Relaxed structures from a DFT study of the hcp Ru(0001) / 7 O atoms per nm² / hcp Ru(0001) junction

They can include metastable forms and reference structures, such as a clean host or a free molecule. Learned potentials proposed many of the starting structures, and made any amorphous part.

The stack (4 O and 89 Ru atoms), relaxed in r2SCAN under constraints:
93
Lattice="8.1131 0 0 -4.0565 7.0261 0 0 0 33" pbc="T T F"
Ru 0 1.561 6.5
Ru 2.704 1.561 6.5
Ru 5.409 1.561 6.5
Ru -1.352 3.903 6.5
Ru 1.352 3.903 6.5
Ru 4.057 3.903 6.5
Ru -2.704 6.245 6.5
Ru 0 6.245 6.5
Ru 2.704 6.245 6.5
Ru 0 0 8.631
Ru 2.704 0 8.631
Ru 5.409 0 8.631
Ru -1.352 2.342 8.631
Ru 1.352 2.342 8.631
Ru 4.057 2.342 8.631
Ru -2.704 4.684 8.631
Ru 0 4.684 8.631
Ru 2.704 4.684 8.631
Ru -0.002 1.562 10.747
Ru 5.41 1.562 10.747
Ru -1.352 3.902 10.747
Ru 2.704 1.567 10.757
Ru 1.353 3.905 10.754
Ru 4.055 3.905 10.754
Ru -2.708 6.243 10.758
Ru 0.004 6.243 10.758
Ru 2.704 6.244 10.753
Ru 2.704 0.001 12.876
Ru 5.421 0 12.894
Ru 8.1 0 12.894
Ru -1.352 2.342 12.908
Ru 1.344 2.354 12.895
Ru 4.064 2.354 12.895
Ru 0.005 4.673 12.894
Ru 2.704 4.684 12.892
Ru 5.403 4.673 12.894
Ru -0.042 1.585 15.045
Ru 5.45 1.585 15.045
Ru 2.704 1.668 14.963
Ru -1.352 3.855 15.046
Ru -2.798 6.194 14.966
Ru 0.093 6.194 14.966
Ru 1.376 3.917 15.054
Ru 4.032 3.917 15.054
Ru 2.704 6.215 15.053
O 1.412 0.747 16.343
O 3.996 0.747 16.343
O -1.352 5.532 16.34
Ru -1.352 2.344 17.295
Ru 2.704 4.686 17.289
Ru 1.351 2.486 17.371
Ru 4.057 2.486 17.371
Ru 0.123 4.614 17.372
Ru 5.286 4.614 17.372
Ru 1.475 6.958 17.371
Ru 3.933 6.957 17.371
O 2.704 0.001 18.406
Ru -0.012 1.569 19.483
Ru 2.704 1.618 19.504
Ru 5.42 1.569 19.483
Ru -1.352 3.891 19.482
Ru 1.348 3.902 19.517
Ru 4.06 3.902 19.517
Ru -2.753 6.218 19.503
Ru 0.048 6.218 19.503
Ru 2.704 6.252 19.517
Ru -0.002 0.003 21.642
Ru 5.411 0.003 21.642
Ru -1.352 2.344 21.631
Ru 1.349 2.344 21.642
Ru 4.06 2.344 21.642
Ru -2.704 4.683 21.643
Ru -0.001 4.683 21.643
Ru 2.704 0.002 21.665
Ru 2.704 4.685 21.665
Ru 0 1.563 23.771
Ru 2.704 1.563 23.771
Ru 5.408 1.563 23.771
Ru -1.352 3.905 23.771
Ru 1.352 3.905 23.771
Ru 4.056 3.905 23.771
Ru -2.705 6.247 23.771
Ru 0 6.247 23.771
Ru 2.704 6.247 23.771
Ru 0 0.002 25.902
Ru 2.704 0.002 25.902
Ru 5.408 0.002 25.902
Ru -1.352 2.344 25.902
Ru 1.352 2.344 25.902
Ru 4.056 2.344 25.902
Ru -2.705 4.686 25.902
Ru 0 4.686 25.902
Ru 2.704 4.686 25.902

The stack (4 O and 89 Ru atoms), relaxed in r2SCAN under constraints:
93
Lattice="8.1131 0 0 -4.0565 7.0261 0 0 0 33" pbc="T T F"
Ru 0 1.561 6.5
Ru 2.704 1.561 6.5
Ru 5.409 1.561 6.5
Ru -1.352 3.903 6.5
Ru 1.352 3.903 6.5
Ru 4.057 3.903 6.5
Ru -2.704 6.245 6.5
Ru 0 6.245 6.5
Ru 2.704 6.245 6.5
Ru 0 0 8.631
Ru 2.704 0 8.631
Ru 5.409 0 8.631
Ru -1.352 2.342 8.631
Ru 1.352 2.342 8.631
Ru 4.057 2.342 8.631
Ru -2.704 4.684 8.631
Ru 0 4.684 8.631
Ru 2.704 4.684 8.631
Ru -1.352 3.903 10.75
Ru 4.056 3.903 10.75
Ru -2.704 6.246 10.749
Ru -0.007 1.558 10.756
Ru 2.711 1.558 10.756
Ru 5.409 1.557 10.756
Ru 1.352 3.912 10.755
Ru 0.004 6.248 10.757
Ru 2.7 6.248 10.757
Ru 5.409 0 12.909
Ru 1.352 2.342 12.859
Ru 4.071 2.343 12.896
Ru 6.746 2.343 12.896
Ru -2.705 4.684 12.89
Ru -0.01 4.697 12.895
Ru 2.714 4.697 12.895
Ru -1.346 7.012 12.895
Ru 4.05 7.012 12.895
Ru -0.067 1.523 14.948
Ru 2.771 1.523 14.948
Ru 1.352 3.98 14.945
Ru -1.395 3.928 15.036
Ru 4.099 3.928 15.036
Ru -2.705 6.195 15.037
Ru 5.409 1.542 15.064
Ru 0.016 6.254 15.065
Ru 2.688 6.254 15.065
O 1.352 0.805 16.361
O 0.023 3.109 16.361
O 2.681 3.109 16.361
Ru 1.352 7.025 17.283
Ru 4.171 2.287 17.43
Ru 6.646 2.286 17.43
Ru -2.705 4.685 17.38
Ru -0.009 4.811 17.431
Ru 2.713 4.811 17.431
Ru -1.246 6.955 17.43
Ru 3.95 6.955 17.431
O 1.352 2.341 18.462
Ru 5.408 3.106 19.531
Ru -1.338 5.472 19.532
Ru 4.042 5.472 19.532
Ru 1.352 0.73 19.578
Ru 4.066 0.774 19.554
Ru 6.751 0.774 19.554
Ru -0.043 3.146 19.578
Ru 2.747 3.147 19.578
Ru 1.352 5.476 19.554
Ru 5.408 0 21.684
Ru 1.352 2.342 21.719
Ru 4.059 2.347 21.697
Ru 6.757 2.347 21.697
Ru -2.705 4.684 21.717
Ru -0.007 4.683 21.698
Ru 2.71 4.683 21.698
Ru -1.356 7.02 21.697
Ru 4.059 7.02 21.697
Ru 1.352 0.779 23.825
Ru 4.056 0.779 23.825
Ru 6.76 0.779 23.825
Ru -0.001 3.121 23.825
Ru 2.704 3.121 23.825
Ru 5.408 3.121 23.825
Ru -1.353 5.463 23.825
Ru 1.352 5.463 23.825
Ru 4.056 5.463 23.825
Ru 1.352 2.34 25.956
Ru 4.056 2.34 25.956
Ru 6.76 2.34 25.956
Ru -0.001 4.683 25.956
Ru 2.704 4.683 25.956
Ru 5.408 4.683 25.956
Ru -1.353 7.025 25.956
Ru 1.352 7.025 25.956
Ru 4.056 7.025 25.956

The stack (4 O and 88 Ru atoms), relaxed in r2SCAN under constraints:
92
Lattice="8.1131 0 0 -4.0565 7.0261 0 0 0 33" pbc="T T F"
Ru 0 1.561 6.5
Ru 2.704 1.561 6.5
Ru 5.409 1.561 6.5
Ru -1.352 3.903 6.5
Ru 1.352 3.903 6.5
Ru 4.057 3.903 6.5
Ru -2.704 6.245 6.5
Ru 0 6.245 6.5
Ru 2.704 6.245 6.5
Ru 0 0 8.631
Ru 2.704 0 8.631
Ru 5.409 0 8.631
Ru -1.352 2.342 8.631
Ru 1.352 2.342 8.631
Ru 4.057 2.342 8.631
Ru -2.704 4.684 8.631
Ru 0 4.684 8.631
Ru 2.704 4.684 8.631
Ru 2.706 1.56 10.746
Ru -1.352 3.903 10.733
Ru 2.705 6.246 10.731
Ru -0.005 1.56 10.755
Ru 5.409 1.559 10.762
Ru 1.35 3.908 10.755
Ru 4.057 3.907 10.761
Ru -2.708 6.243 10.76
Ru 0.002 6.245 10.762
Ru 2.702 0.007 12.889
Ru 5.405 0.002 12.92
Ru 1.372 2.331 12.892
Ru 4.05 2.34 12.889
Ru 6.766 2.286 12.902
Ru 0.05 4.707 12.903
Ru 2.706 4.685 12.893
Ru 5.372 4.706 12.922
Ru -4.056 7.025 12.892
O -1.324 3.887 14.025
Ru 0.063 1.514 15.041
Ru 2.687 1.57 15.02
Ru 1.424 3.87 15.04
Ru 5.42 1.466 15.067
Ru 3.958 3.958 15.052
Ru 2.709 6.242 15.076
Ru -2.802 6.302 15.051
Ru 0.086 6.282 15.067
O 5.481 3.213 16.144
O -1.396 5.357 16.145
Ru 8.087 0.032 17.228
Ru 2.724 0.072 17.201
Ru -1.225 2.274 17.215
Ru 1.383 2.327 17.173
Ru 4.005 2.291 17.201
Ru 0.124 4.611 17.215
Ru 2.665 4.694 17.228
Ru 1.403 6.999 17.237
O -2.689 4.678 18.364
Ru 0.009 1.536 19.399
Ru 2.768 1.527 19.361
Ru 5.449 1.515 19.394
Ru -1.208 3.822 19.357
Ru 3.979 3.814 19.377
Ru 1.381 3.912 19.397
Ru 0.061 6.236 19.394
Ru 2.722 6.237 19.369
Ru -2.665 6.361 19.378
Ru 1.385 0.756 21.584
Ru 4.09 0.763 21.559
Ru 6.79 0.763 21.57
Ru 0.03 3.107 21.57
Ru 2.743 3.11 21.583
Ru 5.439 3.11 21.583
Ru -1.326 5.447 21.583
Ru 4.097 5.444 21.586
Ru 1.383 5.451 21.57
Ru 0.033 1.546 23.675
Ru 2.737 1.546 23.675
Ru 5.442 1.546 23.675
Ru -1.319 3.888 23.675
Ru 1.385 3.888 23.675
Ru 4.089 3.888 23.675
Ru -2.671 6.23 23.675
Ru 0.033 6.23 23.675
Ru 2.737 6.23 23.675
Ru 1.385 0.765 25.806
Ru 4.089 0.765 25.806
Ru 6.794 0.765 25.806
Ru 0.033 3.107 25.806
Ru 2.737 3.107 25.806
Ru 5.442 3.107 25.806
Ru -1.319 5.449 25.806
Ru 1.385 5.449 25.806
Ru 4.089 5.449 25.806

The stack (4 O and 87 Ru atoms), relaxed in r2SCAN under constraints:
91
Lattice="8.1131 0 0 -4.0565 7.0261 0 0 0 33" pbc="T T F"
Ru 0 1.561 6.5
Ru 2.704 1.561 6.5
Ru 5.409 1.561 6.5
Ru -1.352 3.903 6.5
Ru 1.352 3.903 6.5
Ru 4.057 3.903 6.5
Ru -2.704 6.245 6.5
Ru 0 6.245 6.5
Ru 2.704 6.245 6.5
Ru 0 0 8.631
Ru 2.704 0 8.631
Ru 5.409 0 8.631
Ru -1.352 2.342 8.631
Ru 1.352 2.342 8.631
Ru 4.057 2.342 8.631
Ru -2.704 4.684 8.631
Ru 0 4.684 8.631
Ru 2.704 4.684 8.631
Ru 2.701 1.558 10.728
Ru -1.347 3.905 10.743
Ru 2.703 6.245 10.724
Ru 0.003 1.557 10.773
Ru 5.403 1.557 10.76
Ru 1.352 3.899 10.76
Ru 4.054 3.907 10.764
Ru 0 6.249 10.769
Ru -2.704 6.255 10.758
Ru 0.041 0.014 12.92
Ru 5.333 0.046 12.888
Ru 1.35 2.34 12.918
Ru -1.349 2.353 12.869
Ru 4.049 2.351 12.892
Ru -2.675 4.688 12.904
Ru -0.017 4.695 12.878
Ru 2.691 4.652 12.896
Ru -1.324 7.016 12.882
O 2.655 6.258 14.005
Ru 0.077 1.588 15.044
Ru 5.333 1.666 15.032
Ru -1.377 3.888 15.008
Ru 4.103 3.892 15.018
Ru -2.531 6.204 15.029
Ru 2.705 1.558 15.054
Ru 1.353 3.796 15.05
O 6.703 0.66 16.132
O 1.334 5.517 16.064
Ru 1.387 2.297 17.228
Ru -1.349 2.417 17.192
Ru 4.005 2.384 17.193
Ru -0.032 4.613 17.19
Ru 2.744 4.616 17.171
Ru -2.682 4.67 17.176
Ru -3.927 6.936 17.162
Ru -1.369 6.993 17.199
O 1.322 7.022 18.209
Ru 0.019 1.532 19.348
Ru 2.703 1.544 19.343
Ru 5.41 1.592 19.339
Ru -1.348 3.873 19.341
Ru 4.062 3.888 19.35
Ru -2.69 6.219 19.334
Ru -0.037 6.195 19.343
Ru 2.747 6.204 19.31
Ru 1.362 3.864 19.357
Ru 1.361 2.311 21.497
Ru 4.066 2.323 21.477
Ru 6.769 2.319 21.476
Ru 0.005 4.657 21.477
Ru 2.716 4.663 21.473
Ru 5.411 4.666 21.508
Ru -1.342 6.997 21.489
Ru 1.36 7.001 21.507
Ru 4.064 6.997 21.478
Ru 0.008 1.536 23.609
Ru 2.712 1.536 23.609
Ru 5.417 1.536 23.609
Ru -1.344 3.878 23.609
Ru 1.36 3.878 23.609
Ru 4.064 3.878 23.609
Ru -2.697 6.22 23.609
Ru 0.008 6.22 23.609
Ru 2.712 6.22 23.609
Ru 1.36 2.317 25.74
Ru 4.064 2.317 25.74
Ru 6.769 2.317 25.74
Ru 0.008 4.659 25.74
Ru 2.712 4.659 25.74
Ru 5.417 4.659 25.74
Ru -1.344 7.001 25.74
Ru 1.36 7.001 25.74
Ru 4.064 7.001 25.74

The stack (4 O and 90 Ru atoms), relaxed in r2SCAN under constraints:
94
Lattice="8.1131 0 0 -4.0565 7.0261 0 0 0 33" pbc="T T F"
Ru 0 1.561 6.5
Ru 2.704 1.561 6.5
Ru 5.409 1.561 6.5
Ru -1.352 3.903 6.5
Ru 1.352 3.903 6.5
Ru 4.057 3.903 6.5
Ru -2.704 6.245 6.5
Ru 0 6.245 6.5
Ru 2.704 6.245 6.5
Ru 0 0 8.631
Ru 2.704 0 8.631
Ru 5.409 0 8.631
Ru -1.352 2.342 8.631
Ru 1.352 2.342 8.631
Ru 4.057 2.342 8.631
Ru -2.704 4.684 8.631
Ru 0 4.684 8.631
Ru 2.704 4.684 8.631
Ru 0.008 1.557 10.75
Ru 5.4 1.557 10.75
Ru 1.36 3.898 10.749
Ru 4.049 3.898 10.749
Ru 2.704 6.245 10.742
Ru -2.703 6.254 10.748
Ru -0.001 6.254 10.748
Ru 2.704 1.562 10.779
Ru -1.352 3.904 10.756
Ru 0.033 0.018 12.894
Ru 2.704 0.015 12.927
Ru 5.376 0.018 12.894
Ru 1.365 2.335 12.927
Ru 4.043 2.335 12.927
Ru 6.761 2.309 12.859
Ru 2.704 4.647 12.895
Ru 0.027 4.7 12.858
Ru 5.382 4.7 12.858
Ru -1.352 3.903 14.806
Ru 2.704 6.246 14.847
Ru 0.117 1.506 15.07
Ru 5.292 1.506 15.07
Ru 1.457 3.83 15.07
Ru 3.951 3.83 15.07
Ru -2.693 6.375 15.068
Ru -0.011 6.375 15.068
Ru 2.704 1.561 15.355
O -1.352 2.346 16.06
O -2.7 4.683 16.059
O -0.004 4.683 16.059
O 2.704 6.245 16.823
Ru 1.348 2.346 17.566
Ru 4.061 2.346 17.566
Ru -1.352 7.023 17.567
Ru 0.138 0.081 17.77
Ru 5.271 0.081 17.77
Ru 2.704 4.525 17.772
Ru -1.352 2.364 18.012
Ru -2.685 4.672 18.012
Ru -0.019 4.673 18.012
Ru 0.038 1.541 19.923
Ru 5.371 1.541 19.923
Ru 2.704 1.562 19.864
Ru 1.389 3.883 19.924
Ru 4.02 3.883 19.924
Ru 2.704 6.247 19.908
Ru -2.704 6.288 19.923
Ru 0 6.288 19.923
Ru -1.352 3.903 20.025
Ru 2.704 0.009 22.046
Ru 1.359 2.339 22.047
Ru 4.05 2.339 22.047
Ru 0 0.001 22.054
Ru 5.408 0.001 22.055
Ru 6.761 2.329 22.079
Ru 0.012 4.692 22.078
Ru 2.704 4.684 22.056
Ru 5.397 4.692 22.078
Ru 0 1.562 24.186
Ru 2.704 1.562 24.186
Ru 5.409 1.562 24.186
Ru -1.352 3.904 24.186
Ru 1.352 3.904 24.186
Ru 4.057 3.904 24.186
Ru -2.704 6.246 24.186
Ru 0 6.246 24.186
Ru 2.704 6.246 24.186
Ru 0 0.001 26.317
Ru 2.704 0.001 26.317
Ru 5.409 0.001 26.317
Ru -1.352 2.343 26.317
Ru 1.352 2.343 26.317
Ru 4.057 2.343 26.317
Ru -2.704 4.685 26.317
Ru 0 4.685 26.317
Ru 2.704 4.685 26.317

One of the parted halves (1 O and 44 Ru atoms), relaxed in r2SCAN with the first 18 atoms held:
45
Lattice="8.1131 0 0 -4.0565 7.0261 0 0 0 33" pbc="T T F"
Ru 0 1.561 6.5
Ru 2.704 1.561 6.5
Ru 5.409 1.561 6.5
Ru -1.352 3.903 6.5
Ru 1.352 3.903 6.5
Ru 4.057 3.903 6.5
Ru -2.704 6.245 6.5
Ru 0 6.245 6.5
Ru 2.704 6.245 6.5
Ru 0 0 8.631
Ru 2.704 0 8.631
Ru 5.409 0 8.631
Ru -1.352 2.342 8.631
Ru 1.352 2.342 8.631
Ru 4.057 2.342 8.631
Ru -2.704 4.684 8.631
Ru 0 4.684 8.631
Ru 2.704 4.684 8.631
Ru 5.408 1.552 10.733
Ru 0.004 6.245 10.734
Ru -0.006 1.553 10.755
Ru 2.708 1.557 10.782
Ru -1.353 3.902 10.759
Ru 1.354 3.908 10.755
Ru 4.047 3.901 10.754
Ru 2.701 6.243 10.754
Ru -2.708 6.25 10.753
Ru 1.352 2.341 12.886
Ru 6.756 2.347 12.911
Ru 4.059 2.354 12.919
Ru -0.008 4.684 12.912
Ru 2.717 4.711 12.911
Ru 5.401 4.687 12.855
Ru -1.363 7.015 12.919
Ru 1.392 7.003 12.907
Ru 4.038 6.999 12.908
Ru 5.374 1.512 14.918
Ru 0.041 1.608 14.927
Ru 2.693 1.566 14.945
Ru 1.326 3.838 14.929
Ru 0.025 6.296 14.918
Ru 3.968 3.848 14.998
Ru -1.291 3.865 15.013
Ru -2.705 6.347 14.995
O 5.37 4.709 16.092

One of the parted halves (3 O and 44 Ru atoms), relaxed in r2SCAN with the first 18 atoms held:
47
Lattice="8.1131 0 0 -4.0565 7.0261 0 0 0 33" pbc="T T F"
Ru 0.027 1.549 23.645
Ru 2.731 1.549 23.645
Ru 5.435 1.549 23.645
Ru -1.326 3.891 23.645
Ru 1.379 3.891 23.645
Ru 4.083 3.891 23.645
Ru -2.678 6.233 23.645
Ru 0.027 6.233 23.645
Ru 2.731 6.233 23.645
Ru -1.326 2.33 25.776
Ru 1.379 2.33 25.776
Ru 4.083 2.33 25.776
Ru -2.678 4.672 25.776
Ru 0.027 4.672 25.776
Ru 2.731 4.672 25.776
Ru -4.03 7.014 25.776
Ru -1.326 7.014 25.776
Ru 1.379 7.014 25.776
O 1.487 3.882 16.121
O -0.324 6.166 16.061
O 5.445 1.7 16.194
Ru -0.034 4.669 17.216
Ru 2.595 0.005 17.254
Ru 1.389 2.248 17.265
Ru -1.286 2.36 17.289
Ru 4.066 2.367 17.279
Ru 2.809 4.708 17.278
Ru -3.979 6.985 17.34
Ru -2.71 4.692 17.369
Ru 2.746 1.535 19.339
Ru -1.288 3.882 19.342
Ru 0.022 1.545 19.36
Ru 5.438 1.528 19.413
Ru 1.377 3.899 19.415
Ru 4.066 3.882 19.352
Ru -2.67 6.233 19.378
Ru 0.05 6.222 19.426
Ru 2.685 6.238 19.354
Ru -1.328 2.327 21.536
Ru 1.384 2.325 21.502
Ru 4.089 2.332 21.544
Ru -2.678 4.668 21.535
Ru 0.024 4.674 21.519
Ru 2.739 4.678 21.523
Ru -4.032 7.011 21.52
Ru -1.322 7.014 21.52
Ru 1.383 7.016 21.517

One of the parted halves (2 O and 44 Ru atoms), relaxed in r2SCAN with the first 18 atoms held:
46
Lattice="8.1131 0 0 -4.0565 7.0261 0 0 0 33" pbc="T T F"
Ru 0 1.561 6.5
Ru 2.704 1.561 6.5
Ru 5.409 1.561 6.5
Ru -1.352 3.903 6.5
Ru 1.352 3.903 6.5
Ru 4.057 3.903 6.5
Ru -2.704 6.245 6.5
Ru 0 6.245 6.5
Ru 2.704 6.245 6.5
Ru 0 0 8.631
Ru 2.704 0 8.631
Ru 5.409 0 8.631
Ru -1.352 2.342 8.631
Ru 1.352 2.342 8.631
Ru 4.057 2.342 8.631
Ru -2.704 4.684 8.631
Ru 0 4.684 8.631
Ru 2.704 4.684 8.631
Ru 0.004 1.554 10.738
Ru 1.36 3.903 10.739
Ru 4.057 3.91 10.737
Ru -2.71 6.24 10.738
Ru 2.703 6.245 10.748
Ru 2.7 1.562 10.786
Ru 5.411 1.554 10.757
Ru -1.353 3.904 10.759
Ru 0.006 6.245 10.758
Ru -1.353 2.344 12.875
Ru 1.338 2.349 12.935
Ru 4.056 2.343 12.895
Ru -2.693 4.676 12.921
Ru -0.003 4.682 12.876
Ru 2.699 4.724 12.906
Ru -1.353 7.024 12.898
Ru 1.372 7.013 12.909
Ru 4.021 7.011 12.902
Ru 2.719 1.552 14.946
Ru 4.028 3.89 14.919
Ru -2.709 6.271 14.92
Ru 0.075 1.451 14.986
Ru 5.318 1.518 14.988
Ru -1.374 3.915 15.034
Ru 1.485 3.89 14.987
Ru -0.008 6.344 14.988
O 6.773 2.195 16.122
O 0.135 4.745 16.123

One of the parted halves (2 O and 44 Ru atoms), relaxed in r2SCAN with the first 18 atoms held:
46
Lattice="8.1131 0 0 -4.0565 7.0261 0 0 0 33" pbc="T T F"
Ru 0.027 1.549 23.645
Ru 2.731 1.549 23.645
Ru 5.435 1.549 23.645
Ru -1.326 3.891 23.645
Ru 1.379 3.891 23.645
Ru 4.083 3.891 23.645
Ru -2.678 6.233 23.645
Ru 0.027 6.233 23.645
Ru 2.731 6.233 23.645
Ru -1.326 2.33 25.776
Ru 1.379 2.33 25.776
Ru 4.083 2.33 25.776
Ru -2.678 4.672 25.776
Ru 0.027 4.672 25.776
Ru 2.731 4.672 25.776
Ru -4.03 7.014 25.776
Ru -1.326 7.014 25.776
Ru 1.379 7.014 25.776
O 5.434 1.623 16.218
O 1.378 3.927 16.168
Ru 1.378 2.235 17.257
Ru -1.306 2.343 17.284
Ru 4.062 2.343 17.283
Ru -0.048 4.71 17.28
Ru 2.805 4.709 17.28
Ru -3.952 6.974 17.348
Ru -1.403 6.973 17.348
Ru -2.679 4.724 17.352
Ru 0.024 1.55 19.346
Ru 2.732 1.549 19.346
Ru 5.435 1.528 19.42
Ru -1.306 3.877 19.351
Ru 1.379 3.899 19.426
Ru 4.063 3.876 19.351
Ru -2.678 6.217 19.394
Ru 0.062 6.237 19.361
Ru 2.696 6.236 19.362
Ru -1.328 2.327 21.542
Ru 1.379 2.322 21.511
Ru 4.085 2.327 21.542
Ru -2.678 4.666 21.517
Ru 0.023 4.677 21.517
Ru 2.735 4.677 21.517
Ru -4.035 7.013 21.524
Ru -1.32 7.013 21.524
Ru 1.379 7.011 21.517

One of the parted halves (3 O and 44 Ru atoms), relaxed in r2SCAN with the first 18 atoms held:
47
Lattice="8.1131 0 0 -4.0565 7.0261 0 0 0 33" pbc="T T F"
Ru 0 1.561 6.5
Ru 2.704 1.561 6.5
Ru 5.409 1.561 6.5
Ru -1.352 3.903 6.5
Ru 1.352 3.903 6.5
Ru 4.057 3.903 6.5
Ru -2.704 6.245 6.5
Ru 0 6.245 6.5
Ru 2.704 6.245 6.5
Ru 0 0 8.631
Ru 2.704 0 8.631
Ru 5.409 0 8.631
Ru -1.352 2.342 8.631
Ru 1.352 2.342 8.631
Ru 4.057 2.342 8.631
Ru -2.704 4.684 8.631
Ru 0 4.684 8.631
Ru 2.704 4.684 8.631
Ru 5.407 1.554 10.736
Ru 1.348 3.908 10.749
Ru 4.052 3.902 10.747
Ru 0.003 6.238 10.73
Ru 2.704 6.242 10.748
Ru -0.007 1.553 10.754
Ru 2.709 1.56 10.798
Ru -1.35 3.896 10.752
Ru -2.712 6.244 10.751
Ru -1.354 2.344 12.886
Ru 1.353 2.332 12.897
Ru 4.07 2.336 12.931
Ru -2.689 4.685 12.875
Ru -0.023 4.682 12.917
Ru 2.708 4.723 12.897
Ru -1.353 7.013 12.875
Ru 1.379 7.003 12.888
Ru 4.04 6.996 12.902
Ru 1.403 3.885 14.944
Ru 0.002 6.285 14.912
Ru 5.367 1.42 14.977
Ru 0.058 1.467 14.974
Ru 2.7 1.615 15.03
Ru -1.327 3.905 15.031
Ru 3.928 3.883 15.009
Ru -2.697 6.35 14.982
O 6.756 2.168 16.127
O 5.337 4.77 16.119
O 2.611 3.108 16.374

One of the parted halves (1 O and 44 Ru atoms), relaxed in r2SCAN with the first 18 atoms held:
45
Lattice="8.1131 0 0 -4.0565 7.0261 0 0 0 33" pbc="T T F"
Ru 0.027 1.549 23.645
Ru 2.731 1.549 23.645
Ru 5.435 1.549 23.645
Ru -1.326 3.891 23.645
Ru 1.379 3.891 23.645
Ru 4.083 3.891 23.645
Ru -2.678 6.233 23.645
Ru 0.027 6.233 23.645
Ru 2.731 6.233 23.645
Ru -1.326 2.33 25.776
Ru 1.379 2.33 25.776
Ru 4.083 2.33 25.776
Ru -2.678 4.672 25.776
Ru 0.027 4.672 25.776
Ru 2.731 4.672 25.776
Ru -4.03 7.014 25.776
Ru -1.326 7.014 25.776
Ru 1.379 7.014 25.776
O 1.378 3.936 16.189
Ru 1.378 2.257 17.267
Ru -2.678 4.683 17.33
Ru -0.063 4.725 17.283
Ru 2.821 4.723 17.283
Ru -3.963 7.005 17.348
Ru -1.389 7.004 17.348
Ru 4.143 2.332 17.359
Ru 6.727 2.334 17.359
Ru 5.435 1.501 19.366
Ru 0.028 1.555 19.365
Ru 2.729 1.555 19.365
Ru -1.313 3.893 19.36
Ru 1.379 3.898 19.423
Ru 4.071 3.892 19.36
Ru -2.677 6.231 19.391
Ru 0.059 6.236 19.367
Ru 2.701 6.236 19.368
Ru -1.33 2.329 21.544
Ru 1.379 2.33 21.516
Ru 4.088 2.328 21.544
Ru -2.678 4.668 21.495
Ru 0.023 4.681 21.524
Ru 2.735 4.681 21.524
Ru -4.038 7.019 21.521
Ru -1.318 7.019 21.521
Ru 1.379 7.018 21.522

One of the parted halves (3 O and 43 Ru atoms), relaxed in r2SCAN with the first 18 atoms held:
46
Lattice="8.1131 0 0 -4.0565 7.0261 0 0 0 33" pbc="T T F"
Ru 0 1.561 6.5
Ru 2.704 1.561 6.5
Ru 5.409 1.561 6.5
Ru -1.352 3.903 6.5
Ru 1.352 3.903 6.5
Ru 4.057 3.903 6.5
Ru -2.704 6.245 6.5
Ru 0 6.245 6.5
Ru 2.704 6.245 6.5
Ru 0 0 8.631
Ru 2.704 0 8.631
Ru 5.409 0 8.631
Ru -1.352 2.342 8.631
Ru 1.352 2.342 8.631
Ru 4.057 2.342 8.631
Ru -2.704 4.684 8.631
Ru 0 4.684 8.631
Ru 2.704 4.684 8.631
Ru -0.009 1.563 10.744
Ru 2.712 1.565 10.725
Ru 5.412 1.556 10.745
Ru 4.048 3.899 10.745
Ru -2.71 6.243 10.745
Ru -0.001 6.249 10.746
Ru -1.361 3.891 10.763
Ru 1.358 3.906 10.777
Ru 2.699 6.244 10.764
Ru 0 0.005 12.842
Ru 1.365 2.34 12.856
Ru 4.101 2.31 12.895
Ru 6.748 2.292 12.929
Ru 0.018 4.698 12.889
Ru 2.701 4.726 12.941
Ru 5.395 4.688 12.877
Ru -1.38 7.017 12.879
Ru 1.328 7.024 12.85
Ru 2.753 1.57 14.88
Ru 3.962 3.771 14.936
Ru 0.091 1.748 14.982
Ru -1.326 3.822 14.951
Ru 1.385 3.924 15.019
Ru -2.642 6.263 15.034
Ru -0.107 6.258 15.041
O 0.202 0.284 16.096
O 5.315 4.482 16.092
O 1.139 5.452 16.154

One of the parted halves (1 O and 45 Ru atoms), relaxed in r2SCAN with the first 18 atoms held:
46
Lattice="8.1131 0 0 -4.0565 7.0261 0 0 0 33" pbc="T T F"
Ru 0.027 1.549 23.645
Ru 2.731 1.549 23.645
Ru 5.435 1.549 23.645
Ru -1.326 3.891 23.645
Ru 1.379 3.891 23.645
Ru 4.083 3.891 23.645
Ru -2.678 6.233 23.645
Ru 0.027 6.233 23.645
Ru 2.731 6.233 23.645
Ru -1.326 2.33 25.776
Ru 1.379 2.33 25.776
Ru 4.083 2.33 25.776
Ru -2.678 4.672 25.776
Ru 0.027 4.672 25.776
Ru 2.731 4.672 25.776
Ru -4.03 7.014 25.776
Ru -1.326 7.014 25.776
Ru 1.379 7.014 25.776
O 1.379 3.889 16.155
Ru 5.435 0.048 17.333
Ru 1.379 2.243 17.257
Ru 4.135 2.305 17.332
Ru 6.736 2.305 17.331
Ru -2.677 4.667 17.307
Ru -0.047 4.72 17.254
Ru 2.806 4.72 17.254
Ru -4.04 7.023 17.308
Ru -1.315 7.024 17.308
Ru 0.038 1.557 19.356
Ru 2.72 1.557 19.356
Ru 5.436 1.552 19.379
Ru -1.314 3.9 19.353
Ru 1.379 3.894 19.425
Ru 4.072 3.9 19.354
Ru -2.678 6.235 19.376
Ru 0.025 6.223 19.354
Ru 2.732 6.223 19.354
Ru -1.326 2.332 21.534
Ru 1.379 2.331 21.516
Ru 4.084 2.332 21.534
Ru -2.678 4.67 21.507
Ru 0.025 4.675 21.517
Ru 2.733 4.676 21.517
Ru -4.033 7.018 21.506
Ru -1.323 7.018 21.506
Ru 1.379 7.019 21.533
